Relaxed surfaces of Ru3Sb3Sn4 (Im-3m)

Miller indices refer to the conventional cell with roughly a = 9.4 Å. A slab's termination, or an adsorbate's site, needn't be the most stable one. Unless it was free, the lattice is the bulk crystal's, which may come from another functional.

A (211) slab (18 Ru, 18 Sb and 24 Sn atoms), relaxed in r2SCAN:
60
Lattice="8.136 0 0 0 13.2861 0 0 0 25.9261" pbc="T T F"
Sb 1.762 3.66 7.138
Sn 3.053 13.258 7.398
Sb 4.09 4.845 8.078
Sb 4.019 8.47 8.222
Sn 6.209 2.014 8.495
Sn 0.816 6.668 8.492
Ru 5.999 6.683 8.534
Sn 6.224 11.314 8.5
Ru 3.558 2.231 8.687
Ru 3.613 11.029 8.734
Sn 7.249 4.517 9.697
Sn 7.243 8.804 9.713
Ru 1.898 4.31 9.765
Ru 1.91 8.95 9.779
Sn 4.522 0.012 9.922
Ru 7.259 0.013 9.919
Sb 1.296 11.613 9.929
Sb 1.3 1.634 9.994
Sn 2.591 6.623 11.012
Sb 4.066 3.336 11.056
Sn 5.432 6.644 11.084
Sb 4.072 9.966 11.091
Sb 6.788 1.677 12.011
Sb 6.791 11.618 12
Ru 0.812 13.279 12.189
Sn 0.869 4.473 12.284
Sn 0.88 8.804 12.289
Ru 6.244 4.328 12.355
Ru 6.244 8.964 12.358
Sn 3.531 0.002 12.489
Sn 7.317 6.642 13.437
Sn 1.843 2.17 13.643
Ru 4.604 2.315 13.571
Ru 4.604 10.965 13.568
Sn 1.832 11.125 13.637
Ru 1.9 6.65 13.737
Sb 4.06 4.966 13.915
Sb 4.057 8.312 13.926
Sn 5.416 -0.001 14.842
Sb 6.776 9.964 14.835
Sn 0.121 0.02 14.914
Sb 6.782 3.307 14.87
Sb 1.412 5.009 15.932
Ru 3.589 6.63 16.007
Sn 6.326 6.631 16.005
Sb 1.416 8.316 15.997
Ru 0.802 10.979 16.147
Sn 3.599 2.126 16.229
Ru 0.814 2.333 16.161
Sn 3.605 11.125 16.213
Ru 7.29 4.412 17.239
Ru 7.235 8.9 17.192
Sn 4.639 4.629 17.431
Sn 4.624 8.615 17.426
Ru 4.849 13.246 17.392
Sn 1.896 13.261 17.434
Sb 6.83 11.459 17.704
Sb 6.758 1.798 17.848
Sn 7.795 6.671 18.528
Sb 0.95 2.983 18.788

A (211) slab (18 Ru, 18 Sb and 24 Sn atoms), relaxed in r2SCAN with the first 20 atoms held:
60
Lattice="8.136 0 0 0 13.2861 0 0 0 24.9672" pbc="T T F"
Sb 4.068 3.322 11.045
Sn 2.655 6.643 11.045
Sn 5.481 6.643 11.045
Sb 4.068 9.965 11.045
Sb 6.78 1.661 12.004
Sb 6.78 11.625 12.004
Ru 0.819 0 12.204
Sn 0.885 4.476 12.297
Sn 0.885 8.811 12.297
Sn 3.597 0 12.378
Ru 6.243 4.325 12.384
Ru 6.243 8.961 12.384
Ru 4.605 2.318 13.542
Sn 7.251 6.643 13.548
Ru 4.605 10.968 13.542
Sn 1.827 2.167 13.629
Sn 1.827 11.119 13.629
Ru 1.893 6.643 13.722
Sb 4.068 4.982 13.922
Sb 4.068 8.304 13.922
Sn 7.898 0 7.13
Sb 1.793 3.689 7.11
Sb 1.793 9.597 7.11
Sn 2.763 0 7.45
Sb 4.121 4.844 8.066
Sb 4.121 8.442 8.066
Sn 6.19 2.06 8.257
Sn 6.19 11.226 8.257
Ru 6.097 6.643 8.523
Sn 0.717 6.643 8.648
Ru 3.543 2.244 8.678
Ru 3.543 11.042 8.678
Ru 1.904 4.346 9.745
Sn 7.227 4.404 9.719
Ru 1.904 8.94 9.745
Sn 7.227 8.882 9.719
Sn 4.602 0 9.795
Ru 7.305 0 9.912
Sb 1.313 1.666 10.02
Sb 1.313 11.62 10.02
Sn 5.374 0 14.831
Sb 6.767 3.293 14.812
Sb 6.767 9.993 14.812
Sn 0.086 0 14.861
Sb 1.384 4.99 15.993
Ru 3.593 6.643 16
Sb 1.384 8.296 15.993
Ru 0.795 2.289 16.117
Ru 0.795 10.997 16.117
Sn 3.574 2.127 16.193
Sn 3.574 11.159 16.193
Sn 6.468 6.643 16.307
Ru 7.197 4.258 17.115
Ru 7.197 9.028 17.115
Sn 1.795 0 17.362
Ru 4.888 0 17.412
Sn 4.605 4.627 17.381
Sn 4.605 8.659 17.381
Sb 6.818 1.764 17.716
Sb 6.818 11.522 17.716

A (110) slab (12 Ru, 12 Sb and 16 Sn atoms), relaxed in r2SCAN with the first 16 atoms held:
40
Lattice="8.136 0 0 -2.712 7.6707 0 0 0 27.1994" pbc="T T F"
Ru 0.819 1.159 11.686
Sn 3.597 1.333 11.686
Sn 0.057 3.835 11.686
Sn 5.367 3.835 11.686
Sn 1.827 6.338 11.686
Ru 4.605 6.512 11.686
Sb 6.78 0.959 13.346
Sb -1.356 6.712 13.346
Sn 1.827 2.584 13.853
Sn 3.597 5.087 13.853
Ru 4.605 2.497 14.004
Ru 0.819 5.174 14.004
Sb 4.068 0 15.007
Sb -1.356 3.835 15.007
Ru 6.243 1.338 16.01
Ru -0.819 6.332 16.01
Sn 0.841 1.19 7.219
Sn 4.583 6.481 7.219
Ru 6.373 1.246 7.589
Ru -0.949 6.424 7.589
Sb 4.068 0 8.219
Sb -1.356 3.835 8.219
Ru 4.684 2.441 9.464
Sn 1.862 2.633 9.51
Sn 3.562 5.038 9.51
Ru 0.74 5.23 9.464
Sb 6.795 0.949 10.085
Sb -1.371 6.722 10.085
Sn 0.869 1.229 16.107
Sn 4.555 6.441 16.107
Sb 4.082 2.866 16.673
Sb 1.342 4.804 16.673
Ru 1.882 2.662 18.17
Ru 3.542 5.009 18.17
Sn 2.576 0.097 18.354
Sn -0.767 2.461 18.354
Sn 6.191 5.209 18.354
Sn 2.848 7.574 18.354
Sb 3.825 3.049 20.044
Sb 1.599 4.622 20.044

A (111) slab (24 Ru, 24 Sb and 32 Sn atoms), relaxed in r2SCAN:
80
Lattice="13.2861 0 0 6.643 11.5061 0 0 0 25.1533" pbc="T T F"
Sn 0 0 7.185
Sn 13.286 5.343 8.101
Sn 11.271 8.834 8.101
Sn 15.302 8.834 8.101
Ru 2.428 1.402 8.185
Ru 10.858 1.402 8.185
Ru 6.643 8.703 8.185
Sb 5.013 0.828 8.48
Sb 8.273 0.828 8.48
Sb 3.223 3.927 8.48
Sb 10.063 3.927 8.48
Sb 4.854 6.751 8.48
Sb 8.432 6.751 8.48
Sn 13.286 2.459 8.88
Sn 8.772 10.277 8.88
Sn 17.8 10.277 8.88
Ru 11.043 6.376 9.138
Ru 15.529 6.376 9.138
Ru 13.286 10.261 9.138
Sn 6.643 3.835 9.905
Sn 13.286 7.671 9.978
Ru 6.643 1.179 10.657
Ru 4.343 5.163 10.657
Ru 8.943 5.163 10.657
Sn 2.184 1.261 10.78
Sn 11.102 1.261 10.78
Sn 6.643 8.985 10.78
Sb 11.618 4.771 11.202
Sb 14.954 4.771 11.202
Sb 9.941 7.676 11.202
Sb 16.631 7.676 11.202
Sb 11.609 10.565 11.202
Sb 14.963 10.565 11.202
Sn 4.496 2.596 11.692
Sn 8.79 2.596 11.692
Ru 13.286 2.683 11.724
Sn 6.643 6.315 11.692
Ru 8.967 10.164 11.724
Ru 17.605 10.164 11.724
Sn 0 0 12.405
Sn 13.286 7.671 12.749
Ru 13.286 4.987 13.429
Ru 10.962 9.012 13.429
Ru 15.61 9.012 13.429
Sn 6.643 1.356 13.461
Sn 4.496 5.075 13.461
Sn 8.79 5.075 13.461
Sb 11.618 2.899 13.952
Sb 14.954 2.899 13.952
Sb 8.32 8.612 13.952
Sb 18.252 8.612 13.952
Sb 9.988 11.501 13.952
Sb 16.584 11.501 13.952
Sn 11.102 6.41 14.373
Sn 15.47 6.41 14.373
Sn 13.286 10.192 14.373
Ru 4.343 2.507 14.497
Ru 8.943 2.507 14.497
Ru 6.643 6.492 14.497
Sn 0 0 15.175
Sn 6.643 3.835 15.249
Ru 2.243 1.295 16.016
Ru 11.043 1.295 16.016
Ru 6.643 8.916 16.016
Sn 13.286 5.212 16.273
Sn 11.157 8.9 16.273
Sn 15.415 8.9 16.273
Sb 4.854 0.92 16.674
Sb 8.432 0.92 16.674
Sb 3.223 3.744 16.674
Sb 10.063 3.744 16.674
Sb 5.013 6.843 16.674
Sb 8.273 6.843 16.674
Ru 10.858 6.269 16.969
Ru 15.714 6.269 16.969
Ru 13.286 10.474 16.969
Sn 13.286 2.327 17.052
Sn 8.659 10.342 17.052
Sn 17.914 10.342 17.052
Sn 13.286 7.671 17.969

A (321) slab (30 Ru, 30 Sb and 40 Sn atoms), relaxed in r2SCAN with the first 41 atoms held:
100
Lattice="8.136 0 0 -2.712 20.2948 0 0 0 27.8465" pbc="T T F"
Sn 3.597 16.48 11.412
Sn 4.539 9.705 11.466
Ru 0.819 16.316 11.469
Sn 6.309 0.442 12.232
Ru -0.819 14.126 12.228
Ru 3.531 0.574 12.346
Sn 4.539 13.962 12.285
Sb 4.068 3.262 12.476
Sb 1.356 8.335 12.476
Ru 6.243 4.855 12.986
Sb 4.068 6.523 13.104
Sn -0.057 11.597 13.104
Sn 2.769 11.597 13.104
Sb -1.356 16.671 13.104
Sn 1.827 18.372 13.051
Sn 0.885 4.822 13.157
Ru 4.605 18.339 13.222
Sb 1.356 14.859 13.732
Sb -1.356 19.932 13.732
Ru 1.893 2.325 13.863
Sn 6.309 9.232 13.923
Sn 7.251 2.457 13.976
Ru 3.531 9.068 13.98
Ru 1.893 6.878 14.739
Sn 6.309 13.489 14.743
Sn -0.885 6.714 14.796
Ru 3.531 13.62 14.856
Sb 4.068 1.087 14.987
Sb 4.068 16.308 14.987
Ru -1.893 17.901 15.497
Sn 2.655 4.349 15.615
Sn 5.481 4.349 15.615
Sb 1.356 9.423 15.615
Sn 4.539 11.124 15.562
Sb 4.068 19.57 15.615
Ru -0.819 11.091 15.733
Sn 0.885 17.869 15.668
Sb 4.068 7.611 16.243
Sb 1.356 12.684 16.243
Sn 0.885 1.984 16.434
Ru 1.893 15.372 16.373
Sb 7.194 2.198 7.314
Sn 0.792 14.803 7.258
Sb -1.381 17.584 7.483
Ru -1.803 14.997 7.588
Sb 1.391 0.875 8.009
Sn -0.953 12.48 7.983
Sn 3.523 19.299 8.031
Sb 4.01 11.214 8.086
Ru 0.594 19.286 8.138
Sn 0.448 5.763 8.181
Ru 1.73 12.593 8.314
Sb 3.964 14.19 8.489
Sb -1.163 9.122 8.776
Ru 4.631 16.832 8.919
Sn 1.834 17.001 8.918
Sn 3.551 3.548 8.966
Ru 0.871 3.342 9.086
Sn 3.608 7.575 9.644
Sn 4.56 0.863 9.699
Ru 7.335 1.092 9.773
Sb 1.364 10.429 9.833
Ru 0.895 7.738 9.885
Sb -1.356 15.577 10.024
Sb 6.741 3.657 10.493
Ru 3.495 12.14 10.512
Sn 5.305 18.877 10.55
Sb 1.344 13.774 10.603
Sn 1.874 5.325 10.665
Ru 4.576 5.303 10.726
Sn 6.277 12.036 10.669
Sn 0.015 18.835 10.652
Sb 6.768 6.864 11.139
Sb 1.357 1.796 11.217
Ru -0.793 9.544 11.385
Ru 6.221 1.836 16.428
Sn -0.837 15.494 16.415
Ru 1.86 19.888 17.132
Sn 0.888 6.239 17.326
Ru 6.215 6.376 17.309
Sn -0.817 19.675 17.416
Sb 4.024 14.181 17.476
Sb 6.863 9.013 17.671
Ru 0.91 10.684 17.986
Ru 2.093 3.9 18.099
Sn 7.333 3.882 18.058
Sn 3.607 10.634 18.059
Sn 5.525 17.244 18.145
Sb 4.03 2.055 18.186
Sb -1.252 12.24 18.168
Sn 2.495 17.504 18.238
Ru -1.903 14.722 18.748
Sb 4.111 5.606 18.761
Ru 4.544 8.224 18.755
Sb 6.373 0.685 18.881
Sn 1.91 8.43 19.034
Sn 0.743 15.27 19.02
Ru 4.66 12.635 19.485
Sn 1.997 12.527 19.672
Sn 5.164 10.187 20.474
